Relaxed structures: V11Mo

One point defect at a time was put into V11Mo: V vacancy (site 1 of 5); V vacancy (site 4 of 5). The perfect cell has 24 atoms. Its lattice was held, and the atoms relaxed.

A neutral V vacancy (site 1 of 5) in V11Mo (Immm), 24-atom cell, relaxed in r2SCAN:
{"group": "C2/m", "cell": {"a": 7.327, "b": 12.761, "c": 7.327, "beta": 109.71}, "sites": [["Mo", "4i", 0.2489, 0.5, 0.2504], ["V", "2d", 0, 0.5, 0.5], ["V", "4g", 0, 0.3266, 0], ["V", "4h", 0, 0.1687, 0.5], ["V", "4i", 0.1219, 0, 0.3615], ["V", "4i", 0.1348, 0.5, 0.8753], ["V", "8j", 0.1199, 0.1593, 0.8843], ["V", "8j", 0.1267, 0.3336, 0.3713], ["V", "8j", 0.2397, 0.3282, 0.7397]]}

A neutral V vacancy (site 1 of 5) in V11Mo (Immm), 24-atom cell, relaxed in PBEsol:
{"group": "C2/m", "cell": {"a": 7.275, "b": 12.643, "c": 7.275, "beta": 109.61}, "sites": [["Mo", "4i", 0.2489, 0.5, 0.2505], ["V", "2d", 0, 0.5, 0.5], ["V", "4g", 0, 0.3275, 0], ["V", "4h", 0, 0.1681, 0.5], ["V", "4i", 0.1226, 0, 0.3633], ["V", "4i", 0.1336, 0.5, 0.8755], ["V", "8j", 0.1207, 0.1609, 0.884], ["V", "8j", 0.1262, 0.3332, 0.3715], ["V", "8j", 0.2408, 0.3288, 0.741]]}

A neutral V vacancy (site 4 of 5) in V11Mo (Immm), 24-atom cell, relaxed in r2SCAN:
23
Lattice="4.2179 5.9912 0 4.2179 -5.9912 0 -2.109 -2.9956 -6.3807" pbc="T T T"
Mo 2.109 -5.991 -6.378
V 0.017 -4.499 -6.373
V -0.017 -1.492 -6.373
V 4.186 -4.409 -6.279
V 4.25 -1.582 -6.279
Mo 2.109 0 -6.337
V 0 -2.996 -4.257
V 2.23 -4.426 -4.239
V 2.248 -1.596 -4.233
V 6.205 -1.565 -4.239
V 0.004 -0.128 -4.197
V 4.214 0.128 -4.197
V 1.97 1.596 -4.233
V 4.197 -4.41 -2.249
V 4.238 -1.581 -2.249
V -0.019 -1.48 -2.15
V 2.109 0 -2.17
V 4.237 1.48 -2.15
V 2.04 -2.995 -2.112
V 6.327 0 -2.128
V 2.177 2.995 -2.112
V 0.068 -0.002 -0.071
V 4.15 0.002 -0.071

A neutral V vacancy (site 4 of 5) in V11Mo (Immm), 24-atom cell, relaxed in PBEsol:
23
Lattice="4.1927 5.9447 0 4.1927 -5.9447 0 -2.0963 -2.9724 -6.3217" pbc="T T T"
V 0.016 -4.462 -6.314
V -0.016 -1.482 -6.314
Mo 2.096 0 -6.282
V 4.165 -4.38 -6.237
V 4.22 -1.565 -6.237
V 2.199 -4.406 -4.199
V 0 -2.972 -4.215
V 2.218 -1.571 -4.191
V 6.187 -1.539 -4.199
V 0.003 -0.112 -4.164
V 4.19 0.112 -4.164
V 1.974 1.571 -4.191
V 4.171 -4.391 -2.215
V 4.214 -1.554 -2.215
V 2.035 -2.975 -2.096
V -0.017 -1.467 -2.13
V 2.096 0 -2.146
V 6.289 0 -2.108
V 4.21 1.467 -2.13
V 2.157 2.975 -2.096
V 0.059 0 -0.063
V 4.133 0 -0.063
Mo 4.193 -2.972 -0.001
